Relaxed crystal structures

Zr6In3C4 (P63/mmc), relaxed in r2SCAN:
{"group": "P6_3/mmc", "cell": {"a": 3.366, "c": 45.876}, "sites": [["In", "4f", "1/3", "2/3", 0.0281], ["Zr", "4e", 0, 0, 0.0833], ["C", "4f", "1/3", "2/3", 0.6081], ["Zr", "4f", "1/3", "2/3", 0.1391], ["C", "4e", 0, 0, 0.1699], ["Zr", "4f", "1/3", "2/3", 0.695], ["In", "2c", "1/3", "2/3", 0.25]]}

Zr6In3C4 (P63/mmc), no spin, relaxed in r2SCAN:
{"group": "P6_3/mmc", "cell": {"a": 3.373, "c": 45.125}, "sites": [["Zr", "4e", 0, 0, 0.1943], ["Zr", "4f", "1/3", "2/3", 0.1374], ["Zr", "4f", "1/3", "2/3", 0.5807], ["In", "2c", "1/3", "2/3", 0.25], ["In", "4f", "1/3", "2/3", 0.0262], ["C", "4e", 0, 0, 0.1064], ["C", "4f", "1/3", "2/3", 0.6688]]}

Zr9In4C6 (R-3m), relaxed in r2SCAN:
{"group": "R-3m", "cell": {"a": 3.37, "c": 98.254}, "sites": [["Zr", "3a", 0, 0, 0], ["C", "6c", 0, 0, 0.6811], ["Zr", "6c", 0, 0, 0.3595], ["In", "6c", 0, 0, 0.0518], ["Zr", "6c", 0, 0, 0.4108], ["C", "6c", 0, 0, 0.7558], ["Zr", "6c", 0, 0, 0.1036], ["C", "6c", 0, 0, 0.4511], ["Zr", "6c", 0, 0, 0.7963], ["In", "6c", 0, 0, 0.1546]]}

Zr9In4C6 (P63/mmc), relaxed in r2SCAN:
{"group": "P6_3/mmc", "cell": {"a": 3.364, "c": 66.708}, "sites": [["Zr", "2a", 0, 0, 0], ["C", "4f", "1/3", "2/3", 0.5212], ["Zr", "4f", "1/3", "2/3", 0.0385], ["In", "4e", 0, 0, 0.0764], ["Zr", "4f", "1/3", "2/3", 0.1142], ["C", "4f", "1/3", "2/3", 0.6315], ["Zr", "4e", 0, 0, 0.1527], ["C", "4f", "1/3", "2/3", 0.174], ["Zr", "4f", "1/3", "2/3", 0.6912], ["In", "4e", 0, 0, 0.2289]]}
